Relaxed structures from a DFT study of an adlayer of (CH3)3CN on Al-terminated Al3Ta(110)

They can include metastable forms and reference structures, such as a clean host or a free molecule. Learned potentials proposed many of the starting structures, and made any amorphous part.

A slab (Al88C40H90N10Ta24), relaxed in rev-vdW-DF2 with the first 64 atoms held:
252
Lattice="13.8361 0 0 -3.2695 13.4442 0 0 0 27.5" pbc="T T F"
Al 2.39 0.84 6
Al 9.308 0.84 6
Al 0.252 2.521 6
Al 7.17 2.521 6
Al 5.032 4.201 6
Al 11.95 4.201 6
Al 2.893 5.882 6
Al 9.811 5.882 6
Al 0.755 7.562 6
Al 7.673 7.562 6
Al -1.383 9.243 6
Al 5.535 9.243 6
Al 3.397 10.923 6
Al 10.315 10.923 6
Al 1.259 12.604 6
Al 8.177 12.604 6
Al 0 0 7.36
Ta 6.918 0 7.36
Al 4.78 1.681 7.36
Ta 11.698 1.681 7.36
Ta 2.642 3.361 7.36
Al 9.56 3.361 7.36
Al 0.503 5.042 7.36
Ta 7.421 5.042 7.36
Ta -1.635 6.722 7.36
Al 5.283 6.722 7.36
Ta 3.145 8.403 7.36
Al 10.063 8.403 7.36
Al 1.007 10.083 7.36
Ta 7.925 10.083 7.36
Ta -1.131 11.764 7.36
Al 5.787 11.764 7.36
Al 2.39 0.84 8.72
Al 9.308 0.84 8.72
Al 0.252 2.521 8.72
Al 7.17 2.521 8.72
Al 5.032 4.201 8.72
Al 11.95 4.201 8.72
Al 2.893 5.882 8.72
Al 9.811 5.882 8.72
Al 0.755 7.562 8.72
Al 7.673 7.562 8.72
Al -1.383 9.243 8.72
Al 5.535 9.243 8.72
Al 3.397 10.923 8.72
Al 10.315 10.923 8.72
Al 1.259 12.604 8.72
Al 8.177 12.604 8.72
Ta 0 0 10.079
Al 6.918 0 10.079
Ta 4.78 1.681 10.079
Al 11.698 1.681 10.079
Al 2.642 3.361 10.079
Ta 9.56 3.361 10.079
Ta 0.503 5.042 10.079
Al 7.421 5.042 10.079
Al -1.635 6.722 10.079
Ta 5.283 6.722 10.079
Al 3.145 8.403 10.079
Ta 10.063 8.403 10.079
Ta 1.007 10.083 10.079
Al 7.925 10.083 10.079
Al -1.131 11.764 10.079
Ta 5.787 11.764 10.079
Al 0.268 2.544 11.416
Al 7.184 2.503 11.433
Al 5.042 4.182 11.407
Al 11.925 4.191 11.358
Al 9.791 5.865 11.413
Al -1.403 9.216 11.368
Al 5.541 9.269 11.425
Al 3.405 10.962 11.397
Al 1.258 12.603 11.432
Al 8.217 12.596 11.442
Al 2.39 0.842 11.491
Al 9.315 0.828 11.524
Al 2.871 5.876 11.485
Al 7.668 7.559 11.459
Al 10.324 10.87 11.482
Al 0.722 7.57 11.581
Ta 3.143 8.501 12.646
Ta 12.12 6.642 12.746
Ta 6.913 0.003 12.841
Ta 11.748 1.66 12.761
Ta 2.715 3.373 12.789
Ta 7.446 4.994 12.848
Al 1.063 10.088 12.838
Ta 7.983 10.073 12.823
Ta -1.11 11.62 12.828
Al 4.801 1.667 12.931
Al 0.554 5.087 12.875
Al 5.252 6.585 12.901
Al -3.155 13.281 12.935
Al 9.555 3.198 12.975
Al 10.097 8.409 12.988
Al 5.783 11.791 13.043
Al 12.023 4.118 13.919
Al -1.065 8.874 13.942
Al 9.733 5.853 14.02
Al 3.454 10.936 14.034
Al 7.244 2.396 14.083
Al 0.354 2.691 14.103
Al 5.014 4.168 14.073
Al 7.711 7.529 14.14
N 4.38 7.769 14.112
Al 8.041 12.547 14.081
Al 1.086 12.643 14.057
Al 2.523 1.018 14.208
N 13.288 1.004 14.232
Al 5.567 9.306 14.167
H 1.742 7.676 14.439
H 2.352 6 14.614
Al 10.338 10.742 14.614
N 11.356 5.564 14.845
Al 9.307 0.785 14.854
N 6.678 3.987 14.93
C 2.305 6.979 15.107
N 2.576 12.189 15.052
N 1.866 2.542 15.173
N 6.846 8.652 15.342
H -0.122 6.543 15.444
C 3.673 7.549 15.406
Al -1.019 10.992 15.444
C 13.018 0.679 15.68
H 2.634 9.443 15.696
H 5.586 1.136 15.817
H 3.493 4.434 15.819
H 4.796 5.753 15.759
C 8.846 12.923 15.845
H 9.202 3.638 15.875
H -0.091 4.844 15.875
H 11.352 2.03 15.956
H 1.737 6.918 16.044
H 7.701 11.056 15.971
H 12.942 2.816 16.052
H 11.673 8.044 16.086
H -2.429 12.834 16.059
C -0.47 5.825 16.201
H 8.632 5.847 16.238
C 11.855 5.857 16.216
H 6.955 6.422 16.216
C 3.431 8.841 16.169
H 4.33 9.467 16.241
H 5.965 10.886 16.201
H 1.203 1.101 16.331
C 12.386 1.897 16.305
C 7.175 4.244 16.332
C 4.527 6.678 16.284
H 9.415 12.093 16.273
C 0.453 0.341 16.421
H 4.062 1.901 16.438
N -2.591 10.75 16.388
H 7.197 0.779 16.517
H 1.966 5.067 16.451
H 5.449 7.213 16.469
H 9.292 9.198 16.455
C 2.568 12.566 16.497
H 8.024 13.13 16.544
C 6.121 0.605 16.616
H 8.193 2.332 16.572
C 2.201 2.946 16.622
C 8.405 3.404 16.6
C 2.756 4.339 16.625
C 7.62 5.666 16.629
Al 0.161 8.939 16.605
C 6.946 10.649 16.645
H 0.401 12.834 16.578
H 10.276 7.191 16.732
C 11.368 7.189 16.709
C 7.123 9.154 16.709
N 9.306 0.457 16.816
H 5.915 12.886 16.772
H 11.364 3.828 16.853
H 4.517 11.678 16.893
H 8.613 7.692 17.132
C 8.526 8.78 17.122
H 0.999 11.226 17.14
C 1.205 12.307 17.121
C 3.255 1.998 17.167
H 5.689 2.899 17.174
C 11.33 4.845 17.242
H -0.045 6.083 17.181
H 4.042 6.443 17.238
H 3.067 8.613 17.181
H 5.277 4.615 17.341
C 3.525 11.732 17.345
H 2.841 1.004 17.372
H 12.4 1.821 17.391
H 0.259 3.688 17.428
C 6.095 3.892 17.36
H 0.219 0.212 17.48
H 10.294 5.074 17.518
H 3.129 10.722 17.489
H 5.788 0.986 17.588
H 8.788 3.63 17.602
H 3.226 4.561 17.592
H 7.015 11.126 17.622
C 1.083 3.026 17.705
H 7.672 5.804 17.722
H 11.739 7.339 17.726
H 5.186 8.893 17.839
C 6.252 8.671 17.92
C 11.136 10.877 17.914
H 0.678 2.065 18.026
H 8.94 11.045 18.017
H -1.389 12.672 17.962
H 3.677 2.377 18.112
H 10.431 2.655 18.072
H 6.375 7.605 18.147
N 0.791 8.466 18.084
H 8.724 9.119 18.143
H 11.936 4.891 18.162
H 1.176 12.659 18.165
C 9.348 0.748 18.322
H 3.628 12.169 18.346
H 6.52 3.909 18.376
H -1.538 9.101 18.43
H -0.603 11.141 18.445
H 9.755 12.568 18.36
H 10.532 8.815 18.47
C 9.827 11.482 18.471
C -1.534 11.72 18.478
H 7.593 2.103 18.559
H 1.559 3.479 18.59
C 10.399 1.792 18.736
C 11.32 9.542 18.662
H 11.398 1.34 18.776
H 6.626 9.226 18.794
H 7.48 12.583 18.8
H 7.252 0.411 18.945
H 2.483 6.51 18.873
C 8.015 1.192 18.985
H 5.759 12.102 18.959
C 6.479 12.92 19.094
H 3.263 8.079 19.235
H 0.025 6.166 19.38
C 1.078 8.083 19.428
C 2.457 7.391 19.534
H -1.729 11.948 19.54
H 9.787 11.27 19.552
H 11.323 9.752 19.745
H 10.176 2.157 19.75
H -0.984 7.531 19.934
H 8.213 1.388 20.049
C 0.023 7.092 19.978
H 1.84 10.055 19.957
H 6.515 13.151 20.17
C 1.1 9.333 20.338
H 0.115 9.821 20.341
H 2.662 7.057 20.565
H 0.234 6.82 21.025
H 1.364 9.074 21.377

A slab (Al88Ta24), relaxed in rev-vdW-DF2 with the first 64 atoms held:
112
Lattice="13.8361 0 0 -3.2695 13.4442 0 0 0 27.5" pbc="T T F"
Al 2.39 0.84 6
Al 9.308 0.84 6
Al 0.252 2.521 6
Al 7.17 2.521 6
Al 5.032 4.201 6
Al 11.95 4.201 6
Al 2.893 5.882 6
Al 9.811 5.882 6
Al 0.755 7.562 6
Al 7.673 7.562 6
Al -1.383 9.243 6
Al 5.535 9.243 6
Al 3.397 10.923 6
Al 10.315 10.923 6
Al 1.259 12.604 6
Al 8.177 12.604 6
Al 0 0 7.36
Ta 6.918 0 7.36
Al 4.78 1.681 7.36
Ta 11.698 1.681 7.36
Ta 2.642 3.361 7.36
Al 9.56 3.361 7.36
Al 0.503 5.042 7.36
Ta 7.421 5.042 7.36
Ta -1.635 6.722 7.36
Al 5.283 6.722 7.36
Ta 3.145 8.403 7.36
Al 10.063 8.403 7.36
Al 1.007 10.083 7.36
Ta 7.925 10.083 7.36
Ta -1.131 11.764 7.36
Al 5.787 11.764 7.36
Al 2.39 0.84 8.72
Al 9.308 0.84 8.72
Al 0.252 2.521 8.72
Al 7.17 2.521 8.72
Al 5.032 4.201 8.72
Al 11.95 4.201 8.72
Al 2.893 5.882 8.72
Al 9.811 5.882 8.72
Al 0.755 7.562 8.72
Al 7.673 7.562 8.72
Al -1.383 9.243 8.72
Al 5.535 9.243 8.72
Al 3.397 10.923 8.72
Al 10.315 10.923 8.72
Al 1.259 12.604 8.72
Al 8.177 12.604 8.72
Ta 0 0 10.079
Al 6.918 0 10.079
Ta 4.78 1.681 10.079
Al 11.698 1.681 10.079
Al 2.642 3.361 10.079
Ta 9.56 3.361 10.079
Ta 0.503 5.042 10.079
Al 7.421 5.042 10.079
Al -1.635 6.722 10.079
Ta 5.283 6.722 10.079
Al 3.145 8.403 10.079
Ta 10.063 8.403 10.079
Ta 1.007 10.083 10.079
Al 7.925 10.083 10.079
Al -1.131 11.764 10.079
Ta 5.787 11.764 10.079
Al 2.39 0.84 11.412
Al 9.308 0.84 11.412
Al 0.252 2.521 11.412
Al 7.17 2.521 11.412
Al 5.032 4.201 11.412
Al 11.949 4.201 11.412
Al 2.893 5.882 11.412
Al 9.811 5.882 11.412
Al 0.755 7.562 11.413
Al 7.673 7.562 11.413
Al -1.383 9.243 11.411
Al 5.535 9.243 11.412
Al 3.397 10.923 11.412
Al 10.315 10.924 11.412
Al 1.258 12.604 11.412
Al 8.177 12.604 11.412
Ta 6.918 0 12.793
Ta 11.698 1.681 12.794
Ta 2.642 3.361 12.794
Ta 7.421 5.041 12.793
Ta -1.635 6.722 12.793
Ta 3.145 8.403 12.793
Ta 7.925 10.084 12.793
Ta -1.132 11.764 12.793
Al 0 0 13.002
Al 4.779 1.68 13.003
Al 9.559 3.361 13.003
Al 0.503 5.042 13.003
Al 5.284 6.723 13.003
Al 10.063 8.403 13.003
Al 1.007 10.083 13.003
Al 5.787 11.764 13.003
Al -1.383 9.243 14.049
Al 2.39 0.84 14.051
Al 9.308 0.84 14.051
Al 0.252 2.52 14.05
Al 7.169 2.521 14.051
Al 5.031 4.202 14.051
Al 11.949 4.202 14.051
Al 2.893 5.882 14.051
Al 9.81 5.883 14.05
Al 0.755 7.563 14.053
Al 7.673 7.562 14.052
Al 5.535 9.243 14.051
Al 3.397 10.923 14.051
Al 10.315 10.924 14.051
Al 1.258 12.604 14.051
Al 8.177 12.604 14.051
